Relaxed structures from a DFT study of an O dangling bond (backed by one Si) near the interface of amorphous SiO2 on monolayer MoS2

They can include metastable forms and reference structures, such as a clean host or a free molecule. Learned potentials proposed many of the starting structures, and made any amorphous part.

A periodic cell (H15Mo32O172S64Si82, charge -1), relaxed in HSE06+D3(BJ):
365
Lattice="12.6898 10.9897 0 -12.6898 10.9897 0 0 0 22.2049" pbc="T T T"
S -0.768 2.776 1.584
S 2.402 2.784 1.593
S -5.532 5.519 1.59
S -2.353 5.525 1.587
S 0.82 5.531 1.593
S 3.988 5.523 1.597
S -7.118 8.276 1.594
S -3.939 8.283 1.591
S -0.778 8.272 1.599
S 2.408 8.276 1.624
S 5.575 8.274 1.594
S 8.754 8.279 1.593
S -11.875 11.019 1.597
S -8.705 11.024 1.596
S -5.531 11.024 1.594
S -2.356 11.018 1.591
S 0.812 11.024 1.599
S 3.981 11.025 1.594
S 7.154 11.02 1.59
S 10.332 11.011 1.586
S -7.111 13.77 1.595
S -3.938 13.767 1.592
S -0.77 13.774 1.589
S 2.397 13.777 1.593
S 5.572 13.769 1.591
S 8.747 13.76 1.585
S -5.526 16.509 1.595
S -2.351 16.52 1.594
S 0.815 16.525 1.596
S 3.982 16.516 1.596
S -0.779 19.257 1.6
S 2.405 19.265 1.627
Mo 0.817 1.863 3.127
Mo -3.94 4.602 3.12
Mo -0.771 4.611 3.119
Mo 2.402 4.611 3.135
Mo -5.521 7.356 3.118
Mo -2.362 7.355 3.127
Mo 0.809 7.356 3.136
Mo 3.993 7.35 3.135
Mo 7.172 7.357 3.121
Mo -10.288 10.115 3.141
Mo -7.117 10.112 3.132
Mo -3.946 10.104 3.129
Mo -0.773 10.105 3.133
Mo 2.399 10.116 3.141
Mo 5.569 10.111 3.13
Mo 8.74 10.1 3.125
Mo 10.332 12.846 3.121
Mo -8.7 12.857 3.128
Mo -5.525 12.855 3.131
Mo -2.355 12.852 3.128
Mo 0.815 12.858 3.129
Mo 3.985 12.858 3.126
Mo 7.16 12.852 3.126
Mo -7.115 15.599 3.132
Mo -3.933 15.598 3.128
Mo -0.771 15.609 3.128
Mo 2.397 15.604 3.134
Mo 5.57 15.598 3.128
Mo -2.36 18.347 3.137
Mo 0.805 18.348 3.143
Mo 3.991 18.341 3.136
Mo -0.773 21.088 3.129
S -0.771 2.785 4.642
S -7.102 8.266 4.65
S 5.589 8.266 4.649
S 10.321 11.008 4.649
S -0.768 13.783 4.647
S 2.402 2.777 4.668
S -5.523 5.522 4.658
S -2.361 5.518 4.654
S 0.807 5.523 4.671
S 3.991 5.521 4.673
S -3.948 8.268 4.661
S -0.779 8.271 4.67
S 2.402 8.275 4.671
S 8.742 8.271 4.669
S -11.882 11.025 4.673
S -8.701 11.037 4.668
S -5.528 11.025 4.669
S -2.365 11.017 4.657
S 0.809 11.031 4.675
S 3.986 11.037 4.667
S 7.158 11.023 4.666
S -7.112 13.769 4.67
S -3.934 13.769 4.67
S 2.399 13.771 4.669
S 5.574 13.768 4.666
S 8.751 13.762 4.662
S -5.519 16.516 4.664
S -2.357 16.517 4.672
S 0.808 16.516 4.678
S 3.988 16.511 4.673
S -0.78 19.265 4.681
S 2.4 19.266 4.675
H -7.819 8.736 6.846
H 4.931 8.732 6.848
H -0.86 6.701 7.219
O 11.044 12.372 7.162
O -1.719 12.528 7.16
O -8.1 9.479 7.386
O 4.62 9.464 7.386
H 10.87 11.488 7.492
H -1.84 11.651 7.524
O -1.726 3.959 7.693
H -2.509 8.247 7.697
O 9.693 8.947 7.718
O -3.037 9.06 7.726
O -1.736 15.1 7.658
O -1.768 17.809 7.72
H -2.439 19.015 7.716
O -1.652 6.636 7.757
O 0.608 2.705 7.905
O 0.579 13.769 7.873
O -5.516 9.834 7.989
O 7.198 9.841 7.99
Si -1.022 2.554 8.064
Si -1.064 13.71 8.051
Si -7.051 10.091 8.442
Si 5.669 10.094 8.44
Si -1.884 16.497 8.538
Si -1.856 5.273 8.632
O -7.433 11.648 8.62
O 5.242 11.65 8.603
Si 8.443 9.024 8.686
Si -4.295 9.065 8.731
O -9.604 13.136 8.841
O 3.068 13.176 8.809
Si 1.536 2.336 9.193
O -3.35 5.343 9.229
O -4.723 7.568 9.172
O 7.907 7.573 9.183
Si 1.511 13.401 9.152
O -3.356 16.313 9.283
Si 4.52 12.81 9.445
O -7.191 14.09 9.448
O 5.492 14.093 9.431
O -6.062 5.369 9.491
Si -8.143 12.803 9.476
O -6.07 16.357 9.495
O -1.303 13.341 9.639
O -1.285 2.255 9.651
O -0.686 5.174 9.74
O 0.903 11.986 9.739
O -0.705 16.271 9.686
O 0.926 0.928 9.777
Si -4.663 6.103 9.81
Si -4.656 17.095 9.804
O -7.154 9.378 9.883
O 5.529 9.4 9.889
O 8.764 9.834 10.062
O -3.942 9.853 10.09
O 1.308 3.491 10.325
O 4.049 5.092 10.25
O 1.29 14.553 10.283
Si -7.151 15.47 10.278
Si 5.53 15.463 10.271
O 4.051 16.085 10.256
O 1.67 6.08 10.416
O -1.509 10.832 10.378
O 11.209 10.762 10.449
Si -0.562 12.147 10.434
O 1.678 17.121 10.416
Si -0.539 1.077 10.481
Si 0.55 15.969 10.608
Si 0.595 4.9 10.674
O 3.77 7.613 10.658
O 3.809 18.592 10.688
Si 3.163 6.186 11.017
Si -2.999 10.737 11.017
Si 9.687 10.682 11.019
O -8.297 12.459 11.049
O 4.355 12.471 11.02
Si 3.157 17.176 11.027
Si -8.121 8.935 11.072
Si 4.547 8.941 11.053
O -3.61 12.241 11.131
O 9.107 12.208 11.126
O 3.421 10.071 11.326
O -4.573 6.034 11.427
O -9.238 10.07 11.352
O -4.622 17.041 11.438
O -6.853 15.321 11.873
O 5.866 15.32 11.858
O -0.225 1.489 12.017
O -2.13 5.953 11.995
O -0.255 12.483 11.99
O -2.163 17 11.994
Si -8.939 11.457 12.127
Si 3.719 11.461 12.096
O -3.531 3.638 12.202
O -3.534 14.656 12.217
O 0.175 16.046 12.211
O 0.198 5.012 12.258
Si -3.535 5.257 12.377
O 5.459 8.742 12.383
O -7.18 8.752 12.381
Si -4.075 13.147 12.388
O 6.993 13.118 12.423
Si 8.613 13.11 12.371
Si -3.558 16.284 12.364
O -2.96 10.103 12.516
O 0.714 10.075 12.499
O 9.689 10.064 12.525
O -5.695 13.136 12.463
O 0.746 21.075 12.526
O 3.125 5.969 12.632
O 3.132 16.953 12.643
O -0.195 7.618 12.741
O -10.303 12.116 12.674
O 2.355 12.109 12.654
O -0.207 18.635 12.758
Si -0.802 6.13 12.888
Si -11.834 11.663 12.896
Si 0.821 11.658 12.862
Si -0.822 17.144 12.865
Si -6.626 14.296 13.084
Si 6.073 14.279 13.062
O -7.891 11.081 13.308
O 4.773 11.09 13.275
Si 0.674 8.772 13.445
Si -6.883 9.835 13.549
Si 5.766 9.835 13.539
Si 0.679 19.766 13.463
O -5.363 10.339 13.551
O 7.289 10.33 13.557
O 2.18 8.205 13.677
O -3.59 12.322 13.719
O 9.076 12.3 13.714
O -8.012 13.764 13.739
O 4.681 13.769 13.714
O 2.184 19.192 13.691
Si -3.807 10.705 13.772
Si 8.849 10.681 13.773
O -3.793 5.577 13.928
O -3.811 16.584 13.926
Si 2.771 6.733 14.009
Si 2.774 17.718 14.017
O -5.827 14.938 14.349
O 6.888 14.906 14.324
O 0.467 0.89 14.437
O -1.259 5.977 14.438
O 0.427 11.866 14.406
O -1.264 16.966 14.423
O 1.616 5.981 14.888
O 4.131 6.848 14.891
O 0.06 9.279 14.87
O 1.623 16.971 14.902
O 4.138 17.842 14.896
O 0.071 20.282 14.889
O -7.162 9.125 14.961
O 5.474 9.146 14.96
Si -2.755 6.037 15.068
Si -2.758 17.025 15.057
O -3.293 10.075 15.152
O 9.371 10.072 15.157
Si -8.597 13.834 15.248
Si 4.097 13.834 15.225
O 2.836 14.802 15.236
O 2.841 3.826 15.253
O -3.322 7.476 15.521
Si 0.299 10.733 15.549
O -3.318 18.461 15.537
Si -12.393 10.743 15.573
Si -7.875 7.975 15.832
Si 4.801 7.973 15.831
O -9.077 12.389 15.774
O 3.636 12.386 15.755
Si -5.905 14.687 15.943
Si 6.793 14.678 15.923
Si 1.817 4.811 15.991
Si 1.824 15.79 15.99
O 5.223 14.434 16.233
O -2.733 5.017 16.318
Si -3.418 8.906 16.251
Si 9.268 8.902 16.256
O -7.471 14.424 16.264
O -2.739 15.999 16.305
O -11.032 10.714 16.434
O 1.682 10.704 16.372
O -5.065 13.362 16.386
O 7.624 13.357 16.387
O 0.528 3.929 16.472
O -0.876 11.199 16.509
O 11.788 11.221 16.497
O 0.533 14.915 16.474
O 3.651 8.647 16.745
O -9.022 8.683 16.724
O -5.288 4.923 16.785
O -5.292 15.912 16.815
O -6.756 7.4 16.873
O 5.936 7.402 16.855
Si 2.706 11.809 16.938
Si -9.996 11.823 16.971
O -4.816 9.13 17.066
O 7.872 9.127 17.077
O -2.159 8.93 17.244
O -2.158 19.933 17.244
O 2.438 5.449 17.349
O 2.463 16.412 17.348
Si -3.819 4.915 17.512
O -3.05 12.116 17.538
Si -3.808 15.902 17.512
O 9.626 12.117 17.57
O 1.899 2.034 17.694
O 1.899 12.999 17.666
Si 0.63 3.039 17.848
Si -1.504 11.823 17.845
Si -4.294 13.092 17.796
Si 8.381 13.095 17.806
Si 0.641 14.014 17.843
Si -6.005 8.407 17.922
Si 6.682 8.394 17.919
Si 11.178 11.828 17.85
O 3.641 11.041 18.001
O -9.052 11.054 18.026
Si 3.858 9.442 18.139
Si -8.829 9.454 18.135
O -0.7 2.2 18.2
O -0.691 13.181 18.2
O -3.72 3.528 18.329
O -3.7 14.51 18.324
O -3.518 6.136 18.495
O -7.232 9.322 18.515
O 5.453 9.304 18.519
O -3.493 17.117 18.498
O -0.016 8.536 18.74
Si -1.536 9.097 18.723
H -5.882 11.791 18.73
H 6.8 11.79 18.743
O -0.016 19.52 18.738
Si -1.534 20.088 18.722
Si 2.109 5.258 18.939
O -5.301 12.527 18.924
O 7.362 12.541 18.929
Si 2.125 16.233 18.936
O 0.994 4.069 19.042
O -1.444 10.7 19.022
O 11.26 10.702 19.022
O 1.022 15.032 19.042
O -9.955 8.857 19.122
O 2.73 8.872 19.141
O -5.271 7.817 19.233
O 7.417 7.791 19.224
H 3.973 4.156 19.498
H 3.983 15.14 19.534
O 1.516 6.601 19.571
Si -3.804 7.234 19.645
Si 1.317 8.2 19.615
O 1.516 17.577 19.55
Si -3.798 18.217 19.642
Si 1.322 19.176 19.602
O -2.583 8.311 19.69
O -2.587 19.306 19.686
O 3.456 4.915 19.763
O 3.468 15.909 19.774
O -3.864 6.596 21.117
O 0.962 8.737 21.087
O -3.857 17.587 21.117
O 0.977 19.709 21.078
H -4.651 6.137 21.414
H -4.643 17.126 21.415
H 1.614 8.632 21.788
H 1.629 19.596 21.779
